Relaxed structures from a DFT study of interstitial H in amorphous InGaZnO4 (cooled at 270 K/ps)

They can include metastable forms and reference structures, such as a clean host or a free molecule. Learned potentials proposed many of the starting structures, and made any amorphous part.

A periodic cell (24 Ga, 1 H, 24 In, 96 O and 24 Zn atoms, charge -1), relaxed in r2SCAN:
169
Lattice="12.8965 0 0 0 12.8965 0 0 0 12.8965" pbc="T T T"
In 8.411 0.543 0.021
O 0.596 0.568 0.048
O 12.078 7.157 0.046
O 6.641 1.879 0.08
O 0.587 4.763 0.068
In 6.312 8.138 0.063
In 0.075 2.62 0.211
Zn 10.274 7.791 0.164
In 0.448 8.841 0.256
Ga 3.073 7.497 0.538
In 3.415 11.006 0.492
Zn 4.993 4.809 0.635
O 6.821 5.828 0.738
Zn 8.528 10.133 0.743
O 10.404 9.617 0.791
Ga 0.174 11.899 0.807
O 5.183 10.058 0.915
O 9.841 5.964 1.202
In 11.909 5.409 1.285
O 4.702 7.458 1.276
O 8.922 2.101 1.426
Zn 3.504 1.849 1.491
O 1.568 7.117 1.527
O 1.698 11.161 1.544
In 2.38 4.748 1.638
O 7.486 8.764 1.626
In 6.212 11.768 1.636
O 8.402 11.876 1.613
O 4.266 12.84 1.603
O 1.656 2.64 1.714
O 11.671 3.364 1.704
O 4.952 3.264 1.915
In 6.931 2.417 2.063
O 11.867 11.772 2.139
O 12.749 9.13 2.428
Ga 10.26 2.61 2.537
Zn 6.812 5.711 2.636
Zn 4.852 9.01 2.621
Ga 11.066 10.029 2.558
O 6.717 0.522 3.004
Zn 10.055 6.844 3.051
Zn 0.556 7.43 3.206
Zn 1.369 10.237 3.179
O 11.907 6.159 3.263
O 10.513 0.979 3.433
Zn 7.93 8.507 3.435
O 3.058 9.226 3.359
O 9.973 8.733 3.472
O 7.065 3.86 3.57
O 5.317 11.103 3.575
O 3.419 1.972 3.748
O 1.882 4.603 3.693
O 5.163 5.757 3.676
O 8.258 6.513 3.671
In 8.689 12.519 3.655
In 4.662 0.217 3.837
In 1.307 2.381 3.82
Ga 11.841 12.612 3.916
O 0.764 0.189 3.998
O 9.894 3.636 4.06
In 4.908 3.679 4.057
O 10.557 11.215 4.087
O 5.999 8.532 4.34
O 7.969 10.532 4.332
O 12.387 2.956 4.721
Zn 11.685 4.792 4.668
In 8.373 4.843 5
O 1.296 7.706 5.04
Ga 6.254 10.326 4.954
Ga 5.592 6.84 5.092
Ga 2.994 8.689 5.063
O 0.901 10.504 5.12
O 5.528 1.84 5.208
O 8.559 0.9 5.364
In 10.409 1.969 5.443
In 9.66 9.858 5.45
In 2.338 5.52 5.475
Ga 1.528 12.28 5.487
O 3.385 12.584 5.497
O 3.84 7.108 5.649
O 11.618 0.231 5.844
Zn 3.604 1.943 5.924
O 3.907 4.076 5.945
O 10.271 5.598 5.937
O 11.457 8.744 5.992
Ga 7.129 1.778 6.129
O 1.612 2.14 6.073
O 6.897 6.077 6.124
Ga 0.373 8.996 6.116
O 0.301 5.042 6.287
O 8.891 8.148 6.518
Ga 0.089 3.157 6.576
O 7.897 3.427 6.569
Ga 10.51 7.288 6.647
O 3.316 9.557 6.629
O 6.051 11.024 6.591
Zn 4.138 11.327 6.877
O 9.303 11.184 7.014
O 11.14 3.051 7.07
O 1.298 12.422 7.294
In 11.055 12.078 7.502
O 2.594 5.702 7.632
Ga 7.614 7.367 7.63
Zn 3.806 7.806 7.584
Zn 7.516 11.807 7.615
O 6.69 0.851 7.655
Zn 6.902 4.681 7.674
O 5.803 7.86 7.798
O 0.703 8.335 7.823
Ga 3.782 4.186 7.879
Zn 1.893 1.277 7.968
O 3.76 2.185 7.962
In 10.168 4.679 8.05
In 0.567 6.253 8.004
O 8.413 5.765 8.329
O 11.298 6.802 8.273
O 0.622 2.807 8.464
O 5.323 4.834 8.641
O 12.263 10.706 8.563
O 4.161 12.422 8.585
Ga 5.186 1.095 8.653
Ga 0.997 11.497 8.864
O 10.723 0.454 9.116
O 7.743 8.504 9.206
In 12.039 8.719 9.339
O 3.773 7.763 9.52
O 7.925 11.906 9.497
Ga 5.807 8.499 9.556
O 2.288 10.427 9.579
O 0.939 0.258 9.742
O 10.681 3.581 9.71
O 3.12 4.16 9.805
In 12.099 1.855 9.875
Ga 1.331 3.864 9.873
O 0.374 5.383 9.871
Ga 3.901 11.225 9.948
Ga 9.239 0.06 10.147
O 5.378 10.198 10.131
O 5.499 1.739 10.342
In 4.556 5.914 10.357
Zn 2.334 8.638 10.457
O 10.461 9.216 10.598
Ga 8.748 8.519 10.686
O 0.515 8.134 10.819
O 8.582 1.634 10.941
Zn 6.962 11.076 10.93
Zn 4.108 3.002 10.996
O 0.98 2.579 11.114
O 5.896 7.387 11.076
Ga 9.802 3.041 11.223
Zn 6.861 3.024 11.412
In 2.017 0.683 11.471
O 5.319 4.386 11.65
Zn 0.35 6.267 11.572
O 3.551 12.078 11.567
O 8.489 4.135 11.833
O 2.875 6.377 11.845
O 8.971 7.091 11.827
O 9.698 12.182 11.784
O 11.27 2.154 11.865
O 7.754 9.562 11.896
Zn 10.836 10.666 11.921
Zn 5.222 0.697 12.149
H 2.709 5.494 12.218
O 3.539 1.792 12.366
O 12.712 10.672 12.358
O 6.588 12.23 12.438
O 2.561 9.081 12.554
Ga 8.466 5.635 12.838

A periodic cell (24 Ga, 1 H, 24 In, 96 O and 24 Zn atoms, charge -1), relaxed in HSE06:
169
Lattice="12.8965 0 0 0 12.8965 0 0 0 12.8965" pbc="T T T"
In 8.404 0.539 0.028
O 0.585 0.567 0.046
O 12.088 7.154 0.047
O 6.65 1.884 0.085
O 0.569 4.757 0.078
In 6.307 8.14 0.065
In 0.074 2.621 0.211
Zn 10.287 7.789 0.161
In 0.455 8.827 0.263
Ga 3.075 7.495 0.534
In 3.414 11.008 0.486
Zn 4.987 4.795 0.63
O 6.826 5.822 0.736
O 10.39 9.618 0.8
Zn 8.515 10.128 0.759
Ga 0.188 11.899 0.826
O 5.177 10.082 0.92
O 9.845 5.976 1.193
In 11.895 5.398 1.277
O 4.702 7.482 1.266
O 8.914 2.073 1.444
Zn 3.499 1.854 1.488
O 1.567 7.139 1.516
In 2.377 4.737 1.647
O 7.463 8.761 1.631
O 1.722 11.187 1.556
In 6.197 11.787 1.637
O 8.377 11.877 1.62
O 4.267 12.849 1.611
O 1.641 2.639 1.726
O 11.641 3.358 1.675
O 4.963 3.25 1.925
In 6.931 2.405 2.069
O 11.888 11.766 2.16
O 12.753 9.13 2.424
Ga 10.257 2.598 2.54
Zn 6.818 5.706 2.636
Zn 4.857 9.02 2.619
Ga 11.072 10.028 2.559
O 6.716 0.524 3.005
Zn 10.058 6.844 3.053
O 11.905 6.142 3.245
Zn 0.55 7.418 3.197
Zn 1.382 10.223 3.171
O 10.512 0.971 3.437
Zn 7.933 8.502 3.435
O 3.069 9.222 3.371
O 9.974 8.734 3.471
O 7.069 3.857 3.559
O 5.329 11.122 3.581
O 1.883 4.607 3.701
O 5.17 5.749 3.683
O 8.263 6.503 3.672
In 8.684 12.517 3.652
In 4.66 0.225 3.832
O 3.414 1.974 3.756
In 1.31 2.383 3.832
Ga 11.837 12.61 3.932
O 0.753 0.196 4.033
O 9.888 3.623 4.062
In 4.919 3.676 4.052
O 10.553 11.213 4.082
O 5.998 8.535 4.344
O 7.978 10.533 4.338
O 12.389 2.95 4.713
Zn 11.678 4.789 4.673
Ga 6.262 10.329 4.947
In 8.368 4.838 4.995
O 1.295 7.704 5.033
Ga 5.585 6.84 5.089
Ga 2.987 8.673 5.066
O 0.912 10.491 5.122
O 5.53 1.836 5.19
O 8.555 0.908 5.35
In 10.407 1.963 5.437
In 9.666 9.866 5.45
In 2.346 5.495 5.485
Ga 1.54 12.259 5.488
O 3.388 12.585 5.488
O 3.836 7.1 5.667
O 11.587 0.225 5.86
Zn 3.606 1.954 5.914
O 3.93 4.073 5.938
O 10.256 5.607 5.93
O 11.451 8.741 5.984
Ga 7.124 1.778 6.117
O 1.611 2.178 6.081
O 6.899 6.098 6.118
Ga 0.364 8.982 6.102
O 0.281 5.049 6.28
O 7.863 3.436 6.547
O 8.898 8.165 6.527
Ga 0.075 3.169 6.57
Ga 10.505 7.29 6.645
O 3.329 9.566 6.611
O 6.067 11.015 6.585
Zn 4.16 11.339 6.867
O 11.122 3.073 7.042
O 9.32 11.185 7.014
O 1.304 12.424 7.289
In 11.054 12.078 7.521
O 6.683 0.856 7.642
O 2.552 5.63 7.619
Ga 7.625 7.377 7.632
Zn 3.846 7.872 7.584
Zn 7.526 11.809 7.619
Zn 6.889 4.705 7.659
O 5.823 7.872 7.821
O 0.683 8.317 7.808
Ga 3.777 4.171 7.878
Zn 1.877 1.289 7.954
O 3.761 2.177 7.955
In 10.166 4.688 8.041
In 0.557 6.243 7.997
O 8.418 5.766 8.311
O 11.295 6.801 8.265
O 0.594 2.802 8.467
O 5.308 4.838 8.637
O 12.275 10.709 8.562
O 4.184 12.411 8.593
Ga 5.188 1.093 8.651
Ga 1.008 11.505 8.86
O 10.736 0.445 9.136
O 7.755 8.492 9.223
In 12.047 8.723 9.335
O 3.767 7.744 9.512
O 7.937 11.915 9.506
Ga 5.828 8.499 9.577
O 2.295 10.428 9.569
O 0.955 0.258 9.743
O 10.661 3.571 9.684
O 3.114 4.147 9.805
In 12.097 1.86 9.88
Ga 1.329 3.857 9.865
O 0.377 5.376 9.861
Ga 3.902 11.225 9.954
O 5.375 10.193 10.141
Ga 9.248 0.062 10.165
O 5.5 1.74 10.335
In 4.554 5.912 10.348
Zn 2.333 8.638 10.455
O 10.473 9.222 10.59
Ga 8.763 8.527 10.695
O 0.511 8.13 10.806
Zn 6.964 11.078 10.936
O 8.594 1.632 10.955
Zn 4.114 3.003 10.995
O 0.978 2.577 11.111
O 5.88 7.388 11.088
Ga 9.803 3.046 11.209
Zn 6.868 3.035 11.423
In 2.005 0.682 11.479
O 5.319 4.391 11.64
Zn 0.345 6.26 11.564
O 3.525 12.069 11.569
O 11.282 2.181 11.846
O 8.504 4.141 11.836
O 2.888 6.372 11.849
O 8.982 7.094 11.823
O 9.698 12.187 11.801
O 7.754 9.556 11.899
Zn 10.841 10.664 11.936
Zn 5.229 0.712 12.144
H 2.725 5.497 12.233
O 3.531 1.783 12.356
O 12.713 10.658 12.398
O 6.586 12.239 12.444
O 2.553 9.081 12.56
Ga 8.467 5.645 12.832

A periodic cell (24 Ga, 24 In, 96 O and 24 Zn atoms), relaxed in r2SCAN:
168
Lattice="12.8965 0 0 0 12.8965 0 0 0 12.8965" pbc="T T T"
Zn 10.485 7.739 0.011
In 6.312 8.189 0.038
In 8.382 0.482 0.074
O 0.622 0.562 0.066
O 0.633 4.636 0.142
O 12.309 7.091 0.055
In 0.38 8.934 0.077
In 0.002 2.552 0.198
O 6.502 1.922 0.252
Zn 5.177 5.208 0.513
Ga 3.021 7.407 0.492
In 3.408 10.998 0.523
O 6.995 6.017 0.735
O 10.505 9.545 0.748
Zn 8.628 10.036 0.79
O 5.119 9.94 0.899
Ga 0.189 11.919 0.852
O 4.713 7.243 1.126
O 9.932 6.036 1.155
In 11.928 5.373 1.265
Zn 3.364 1.787 1.48
O 8.926 2.003 1.459
O 4.349 12.785 1.521
O 4.176 4.001 1.635
O 1.723 11.238 1.606
O 8.447 11.79 1.64
O 11.585 3.349 1.652
In 2.171 4.644 1.676
O 7.356 8.889 1.716
In 6.257 11.598 1.665
O 1.513 2.583 1.795
O 1.829 6.727 1.764
In 7.001 2.33 2.182
O 11.888 11.711 2.175
O 12.838 9.045 2.331
Ga 10.269 2.54 2.558
Zn 6.782 5.804 2.627
Zn 4.903 8.85 2.608
Ga 11.136 9.959 2.553
O 6.773 0.431 3.011
Zn 10.101 6.808 3.033
Zn 1.425 10.154 3.135
Zn 0.609 7.368 3.172
O 11.955 6.088 3.261
O 3.101 9.115 3.313
O 6.757 3.883 3.442
O 10.01 8.693 3.436
O 10.542 0.927 3.464
O 3.562 1.949 3.497
Zn 7.967 8.481 3.46
O 5.334 11.057 3.566
O 5.154 5.95 3.66
O 8.297 6.459 3.652
In 8.728 12.448 3.685
In 4.734 0.186 3.839
In 4.544 3.919 3.837
O 2.237 4.443 3.811
In 1.363 2.278 3.893
O 0.78 0.146 4.042
Ga 11.861 12.56 3.971
O 9.784 3.55 4.056
O 10.607 11.148 4.123
O 6.014 8.52 4.381
O 8.001 10.479 4.362
O 12.405 2.942 4.714
Zn 11.663 4.768 4.703
In 8.299 4.802 4.984
O 1.331 7.643 5.025
Ga 3.013 8.655 5.044
Ga 6.269 10.308 4.963
O 0.933 10.414 5.08
O 5.52 1.68 5.228
Ga 5.584 6.862 5.184
O 8.551 0.861 5.383
O 3.404 12.559 5.437
In 10.393 1.933 5.473
In 9.69 9.825 5.487
Ga 1.589 12.165 5.468
In 2.341 5.505 5.586
O 3.833 7.104 5.764
O 11.62 0.213 5.883
O 10.235 5.544 5.919
Zn 3.75 2.011 5.973
O 1.717 2.194 6.05
O 4.017 4.085 5.968
O 11.476 8.668 5.964
O 6.91 6.067 6.138
Ga 0.389 8.916 6.097
Ga 7.097 1.717 6.157
O 0.272 5.043 6.269
O 7.826 3.407 6.531
O 8.914 8.112 6.52
Ga 0.112 3.151 6.568
Ga 10.52 7.225 6.63
O 3.346 9.613 6.564
O 6.076 11.063 6.576
Zn 4.176 11.39 6.867
O 9.307 11.147 7.047
O 11.151 3.038 7.069
O 1.378 12.389 7.266
In 11.044 12.059 7.539
Ga 7.64 7.348 7.646
Zn 3.863 7.986 7.598
Zn 7.522 11.796 7.646
Zn 6.862 4.665 7.687
O 2.514 5.522 7.704
O 6.738 0.875 7.755
O 5.847 7.918 7.783
O 0.727 8.268 7.808
Zn 1.929 1.258 7.936
Ga 3.814 4.146 7.936
O 3.798 2.161 8.004
In 10.14 4.642 8.055
In 0.534 6.186 8.057
O 8.401 5.73 8.334
O 11.293 6.76 8.27
O 0.633 2.782 8.437
O 12.307 10.676 8.515
O 4.217 12.407 8.616
O 5.308 4.885 8.683
Ga 5.225 1.092 8.756
Ga 1.04 11.47 8.832
O 10.681 0.44 9.139
O 7.775 8.478 9.224
In 12.066 8.698 9.308
O 3.776 7.76 9.496
O 7.913 11.869 9.531
Ga 5.845 8.458 9.581
O 2.332 10.408 9.566
O 0.94 0.23 9.7
O 10.619 3.524 9.712
In 12.078 1.848 9.846
Ga 1.353 3.826 9.873
O 3.142 4.082 9.865
O 0.396 5.351 9.942
Ga 3.942 11.206 9.97
Ga 9.194 0.066 10.174
O 5.397 10.15 10.202
In 4.413 5.909 10.432
Zn 2.351 8.616 10.431
O 5.475 1.702 10.47
O 10.519 9.233 10.594
Ga 8.815 8.505 10.672
O 0.537 8.176 10.81
O 8.506 1.607 11.025
Zn 6.984 11.041 10.983
O 0.923 2.535 11.091
Zn 4.122 3.017 11.143
O 5.883 7.349 11.086
Ga 9.768 2.997 11.247
In 1.991 0.653 11.436
Zn 6.832 2.997 11.519
Zn 0.792 6.204 11.645
O 3.536 12.055 11.582
O 5.365 4.419 11.664
O 9.177 7.022 11.691
O 11.23 2.079 11.848
O 9.661 12.17 11.798
O 8.495 4.084 11.944
O 2.818 6.27 11.937
O 7.82 9.502 11.93
Zn 10.842 10.713 11.89
Zn 5.152 0.643 12.316
O 12.72 10.796 12.31
O 3.451 1.775 12.425
O 6.6 12.207 12.494
O 2.488 9.055 12.68
Ga 8.574 5.675 12.784
